Relaxed point defects in Bi4As2Se3 (P-3m1)

Each is one defect in a periodic cell, named by the atoms that it adds and removes. Nearby atoms may have rearranged, and its site needn't be the most stable one. Unless it was free, the lattice is the bulk crystal's, which may come from another functional.

One interstitial N atom (As14Bi28NSe21, charge -2, atomic moments summing to 0.6 μB), relaxed in r2SCAN+rVV10:
64
Lattice="8.3473 7.2289 0 -2.0868 10.8434 0 0 0 16.6988" pbc="T T T"
Bi -0.028 2.43 1.845
Bi 6.295 6.045 1.841
Bi 2.115 6.099 1.897
Bi -0.099 9.6 1.903
Bi 4.152 9.622 1.876
Bi 6.379 13.201 1.901
Bi 2.053 13.246 2.419
As 4.256 5.087 3.435
As 6.279 8.448 3.428
As 4.41 11.979 3.429
As 0.138 4.807 3.487
As 2.076 8.527 3.497
As -0.312 11.885 3.497
As 6.218 15.595 3.487
N 1.957 13.177 4.668
Bi -0.007 7.224 5.478
Bi 4.134 7.339 5.497
Bi 6.39 10.806 5.501
Bi 3.878 14.228 5.523
Bi 6.141 17.931 5.498
Bi 2.059 11.041 5.589
Bi 2.267 3.424 5.692
Se 6.123 5.975 6.994
Se 2.125 6.157 7.001
Se -0.093 9.629 7.019
Se 4.311 9.72 7.038
Se 6.347 13.188 6.99
Se -0.023 2.249 7.065
Se 2.08 13.23 7.553
Se 0.011 4.818 9.665
Se 4.157 4.867 9.696
Se 6.221 8.433 9.674
Se 2.07 8.463 9.686
Se -0.059 12.028 9.7
Se 4.208 12.04 9.7
Se 6.225 15.653 9.665
Bi 2.096 3.628 11.223
Bi 0.001 7.202 11.243
Bi 4.17 7.235 11.249
Bi 2.07 10.817 11.225
Bi 6.279 10.812 11.219
Bi 4.196 14.435 11.239
Bi 6.235 18.037 11.221
As 0.017 2.416 13.126
As 2.086 6.036 13.144
As 6.25 6.032 13.137
As 0.002 9.66 13.129
As 4.176 9.679 13.128
As 2.093 13.282 13.147
As 6.259 13.266 13.141
Bi 6.289 8.45 14.709
Bi 0.032 12.061 14.746
Bi 0.067 4.808 14.763
Bi 4.202 4.796 14.777
Bi 2.101 8.488 14.757
Bi 4.165 12.057 14.783
Bi 6.253 15.632 14.75
Se 0.043 0.058 16.579
Se 2.114 3.654 16.638
Se 0.031 7.236 16.557
Se 4.206 7.255 16.607
Se 2.086 10.88 16.623
Se 6.242 10.856 16.597
Se 4.205 14.462 16.637

One interstitial N atom (As14Bi28NSe21, atomic moments summing to 0.6 μB), loosely relaxed in r2SCAN+rVV10:
64
Lattice="8.3473 7.2289 0 -2.0868 10.8434 0 0 0 16.6988" pbc="T T T"
Se 2.092 3.591 0.046
Se 4.144 14.436 0.074
Bi -0.129 2.491 1.832
Bi 0.041 9.543 1.775
Bi 2.142 6.033 1.927
Bi 6.317 6.046 1.903
Bi 4.191 9.646 1.947
Bi 6.325 13.297 1.931
Bi 2.148 13.274 2.162
As 0.099 4.816 3.507
As 4.273 4.911 3.539
As 2.091 8.504 3.507
As 6.253 8.454 3.515
As -0.59 11.675 3.461
As 4.323 12.06 3.534
As 6.298 15.672 3.487
N 0.905 12.587 4.041
Bi 2.301 3.584 5.434
Bi 2.188 11.021 5.429
Bi 0.082 7.285 5.469
Bi 6.365 10.86 5.506
Bi 4.265 14.526 5.517
Bi 4.171 7.288 5.554
Bi 8.281 7.236 5.683
Se 0.144 2.447 7.026
Se 2.107 6.112 7.021
Se 0.099 9.733 6.962
Se 4.301 9.714 7.026
Se 6.354 13.294 7.016
Se 2.238 13.303 7.095
Se 6.077 5.946 7.161
Se -0.014 4.816 9.692
Se 4.127 4.817 9.713
Se 6.26 8.419 9.693
Se 2.083 8.458 9.708
Se -0.008 12.043 9.7
Se 4.169 12.031 9.716
Se 6.254 15.664 9.684
Bi 2.091 3.619 11.246
Bi 0.021 7.232 11.228
Bi 4.191 7.223 11.233
Bi -2.058 10.846 11.235
Bi 2.111 10.841 11.237
Bi 6.293 10.829 11.229
Bi 4.196 14.461 11.221
As -0.001 2.38 13.16
As 2.091 6.033 13.17
As 6.249 6.004 13.187
As -0.012 9.626 13.195
As 4.164 9.655 13.175
As 2.079 13.286 13.182
As 6.264 13.252 13.17
Bi 0.059 4.81 14.758
Bi 4.193 4.834 14.8
Bi 6.292 8.442 14.758
Bi 2.133 8.46 14.783
Bi 0.041 12.062 14.772
Bi 4.192 12.075 14.75
Bi 6.284 15.66 14.757
Se 0.038 7.103 16.629
Se 6.212 10.855 16.635
Se 8.34 7.241 16.655
Se 4.193 7.252 16.68
Se 2.087 10.864 16.689

One interstitial N atom (As14Bi28NSe21, charge +2, atomic moments summing to 0.6 μB), loosely relaxed in r2SCAN+rVV10:
64
Lattice="8.3473 7.2289 0 -2.0868 10.8434 0 0 0 16.6988" pbc="T T T"
Se 6.332 10.86 0.005
Se 4.131 14.393 0.032
Bi 0.022 2.372 1.721
Bi -0.034 9.667 1.705
Bi 2.05 13.214 1.702
Bi 6.198 6.003 1.932
Bi 2.089 6.057 1.928
Bi 4.201 9.634 1.931
Bi 6.265 13.26 1.965
N -0.033 12.009 2.463
As 0.069 4.742 3.495
As 4.135 4.767 3.501
As 6.345 8.406 3.511
As 2.073 8.521 3.483
As 4.135 12.038 3.503
As 6.306 15.762 3.49
As -0.014 11.998 4.246
Bi 4.146 7.219 5.409
Bi -0.038 7.3 5.423
Bi 6.318 10.86 5.45
Bi 4.132 14.437 5.46
Bi 2.069 3.789 5.58
Bi 8.178 7.169 5.605
Bi 2.269 10.777 5.59
Se 0.029 9.609 7.017
Se 2.142 13.273 7.028
Se 6.296 13.28 6.971
Se -0.004 2.453 7.065
Se 6.072 5.933 7.091
Se 2.087 6.203 7.078
Se 4.351 9.563 7.077
Se -0.016 4.816 9.628
Se 4.136 4.809 9.634
Se 2.07 8.449 9.628
Se 6.251 8.422 9.627
Se -0.016 12.02 9.632
Se 4.152 12.039 9.629
Se 6.228 15.648 9.619
Bi 0.009 7.212 11.143
Bi 6.268 10.81 11.146
Bi 4.167 14.442 11.147
Bi 6.262 18.018 11.148
Bi 2.071 3.58 11.151
Bi 4.169 7.202 11.155
Bi 2.105 10.839 11.155
As -0.015 2.421 13.13
As 2.089 6.025 13.118
As 6.253 6.04 13.126
As -0.011 9.637 13.136
As 4.156 9.644 13.133
As 2.088 13.267 13.139
As 6.254 13.264 13.105
Bi 0.004 4.807 14.667
Bi 4.201 4.845 14.718
Bi 2.109 8.403 14.716
Bi 6.253 8.44 14.711
Bi 0.022 12.05 14.686
Bi 4.189 12.063 14.689
Bi 6.288 15.658 14.676
Se 8.311 7.207 16.643
Se 2.137 10.838 16.639
Se 2.081 3.651 16.658
Se 4.18 7.242 16.671
Se -0.023 7.278 16.696

One interstitial Co atom (As14Bi28CoSe21, charge +3, atomic moments summing to 2.2 μB), loosely relaxed in r2SCAN+rVV10:
64
Lattice="8.3473 7.2289 0 -2.0868 10.8434 0 0 0 16.6988" pbc="T T T"
Se 2.092 3.577 0.015
Se -0.016 7.206 0.017
Se 4.17 7.242 0.003
Bi -0.021 2.467 1.902
Bi 6.246 6.039 1.919
Bi 4.13 9.648 1.903
Bi 0.009 9.672 1.874
Bi 6.281 13.244 1.917
Bi 2.106 13.318 1.906
Bi 2.073 6.034 1.969
As 0.001 4.838 3.531
As 2.11 8.436 3.53
As 6.248 8.459 3.483
As 0.029 12.074 3.451
As 6.273 15.651 3.466
As 4.165 4.797 3.56
As 4.202 12.045 3.567
Bi 0.032 0.038 5.22
Bi 2.183 3.657 5.501
Bi -0.021 7.235 5.51
Bi 4.155 7.37 5.458
Bi 6.232 10.851 5.495
Bi 2.086 10.958 5.464
Bi 4.264 14.51 5.478
Se 0.022 2.24 7.023
Se 2.122 6.066 7.002
Se 6.395 6.138 7.006
Se -0.034 9.692 6.979
Se 4.159 9.691 7.024
Se 2.147 13.307 7.028
Se 6.292 13.259 7.049
Co 8.342 7.23 8.342
Se -0.032 4.842 9.638
Se 4.11 4.806 9.662
Se 2.101 8.422 9.661
Se 6.288 8.412 9.717
Se -0.151 11.961 9.689
Se 4.141 12.045 9.688
Se 6.233 15.842 9.665
Bi 2.014 3.638 11.217
Bi 4.189 7.184 11.224
Bi 0.043 7.286 11.187
Bi 2.117 10.771 11.222
Bi 6.291 10.906 11.184
Bi 4.095 14.493 11.187
Bi 8.327 7.256 11.467
As 2.045 6.035 13.123
As 2.083 13.292 13.13
As -0.024 2.437 13.229
As 6.222 6.014 13.232
As 0.004 9.624 13.205
As 4.137 9.654 13.161
As 6.249 13.252 13.157
Bi 4.192 12.085 14.719
Bi 4.16 4.802 14.776
Bi -0.016 4.876 14.774
Bi 6.252 8.448 14.82
Bi 2.134 8.472 14.791
Bi 0.026 12.085 14.758
Bi 6.284 15.654 14.788
Se 8.332 7.225 16.697
Se 2.07 10.822 16.688
Se 6.249 10.862 16.671
Se 4.15 14.49 16.676

One interstitial Co atom (As14Bi28CoSe21, charge +1, atomic moments summing to 2 μB), relaxed in r2SCAN+rVV10:
64
Lattice="8.3473 7.2289 0 -2.0868 10.8434 0 0 0 16.6988" pbc="T T T"
Se 2.091 3.616 0.02
Se 0.007 7.235 0.028
Se 4.186 7.238 0.018
Se 2.092 10.843 0.002
Se -2.076 10.851 0.006
Se 4.185 14.467 0
Bi -0.016 2.406 1.924
Bi 6.231 5.98 1.937
Bi -0.002 9.615 1.915
Bi 4.126 9.606 1.928
Bi 6.258 13.214 1.935
Bi 2.079 13.25 1.929
Bi 2.065 5.995 1.976
As 2.106 8.422 3.544
As 6.256 8.435 3.497
As 0.032 12.055 3.498
As 6.279 15.632 3.494
As 0.009 4.819 3.553
As 4.179 4.793 3.555
As 4.183 12.037 3.565
Bi 6.253 18.058 5.312
Bi 2.113 3.577 5.493
Bi -0.042 7.191 5.498
Bi 4.156 7.256 5.48
Bi 6.225 10.783 5.484
Bi 2.043 10.864 5.485
Bi 4.212 14.433 5.481
Se 0.019 2.307 7.026
Se 2.11 6.02 7
Se 6.369 6.072 7.009
Se 4.163 9.646 7.024
Se -0.069 9.672 7.03
Se 6.284 13.217 7.025
Se 2.13 13.255 7.026
Co -2.079 10.845 8.354
Se -0.029 4.831 9.69
Se 4.135 4.787 9.686
Se 2.092 8.399 9.689
Se 6.331 8.378 9.678
Se -0.098 11.983 9.702
Se 4.147 12.024 9.71
Se 6.243 15.757 9.686
Bi 2.032 3.58 11.228
Bi 4.193 7.148 11.229
Bi 0.012 7.234 11.224
Bi 2.091 10.756 11.235
Bi 6.283 10.817 11.207
Bi 4.132 14.423 11.22
Bi 6.25 18.029 11.398
As 2.085 6.031 13.146
As -0.014 2.434 13.215
As 6.234 6.01 13.219
As 0.014 9.629 13.218
As 4.164 9.644 13.167
As 6.261 13.242 13.163
As 2.092 13.274 13.157
Bi 4.188 12.038 14.741
Bi -0.006 4.82 14.787
Bi 4.167 4.788 14.79
Bi 2.134 8.426 14.789
Bi 6.247 8.42 14.802
Bi 0.016 12.049 14.79
Bi 6.269 15.619 14.792
Se 6.276 10.851 16.693

One interstitial Co atom (As14Bi28CoSe21, charge +2, atomic moments summing to 2.8 μB), relaxed in r2SCAN+rVV10:
64
Lattice="8.3473 7.2289 0 -2.0868 10.8434 0 0 0 16.6988" pbc="T T T"
Se 2.077 3.607 0.002
Se -0.02 7.22 0.015
Se 4.163 7.232 0
Bi -0.014 2.464 1.902
Bi 6.247 6.033 1.905
Bi 0.011 9.666 1.894
Bi 4.112 9.656 1.897
Bi 6.28 13.24 1.9
Bi 2.106 13.313 1.896
Bi 2.075 6.037 1.976
As -0.001 4.832 3.543
As 4.172 4.804 3.547
As 2.096 8.435 3.537
As 6.234 8.456 3.46
As 0.038 12.076 3.453
As 6.268 15.629 3.464
As 4.174 12.045 3.561
Bi 0.008 0.059 5.147
Bi 2.164 3.661 5.478
Bi -0.037 7.242 5.496
Bi 4.157 7.352 5.457
Bi 6.235 10.839 5.469
Bi 2.076 10.96 5.465
Bi 4.247 14.491 5.47
Se 0.017 2.26 6.968
Se 2.117 6.057 6.987
Se 6.407 6.123 6.95
Se -0.119 9.721 6.983
Se 4.156 9.689 7.017
Se 6.282 13.232 7.019
Se 2.135 13.297 7.023
Co 8.338 7.223 8.343
Se 4.121 4.813 9.669
Se -0.023 4.871 9.672
Se 2.103 8.422 9.672
Se 6.372 8.379 9.71
Se -0.165 11.969 9.74
Se 4.143 12.052 9.704
Se 6.234 15.819 9.724
Bi 2.032 3.656 11.222
Bi 4.208 7.192 11.217
Bi 0.046 7.301 11.223
Bi 2.115 10.796 11.223
Bi 6.307 10.908 11.199
Bi 4.113 14.495 11.212
Bi 0.007 0.01 11.543
As 2.073 6.036 13.128
As 2.076 13.279 13.142
As 6.248 13.254 13.144
As -0.02 2.457 13.231
As 6.212 6.01 13.228
As 0.014 9.626 13.229
As 4.15 9.648 13.153
Bi 4.191 12.08 14.713
Bi 4.163 4.808 14.788
Bi -0.012 4.886 14.787
Bi 2.154 8.466 14.795
Bi 6.255 8.457 14.799
Bi 0.025 12.094 14.775
Bi 6.277 15.662 14.785
Se 8.334 7.222 16.695
Se 2.074 10.83 16.691
Se 6.253 10.843 16.673
Se 4.162 14.457 16.685
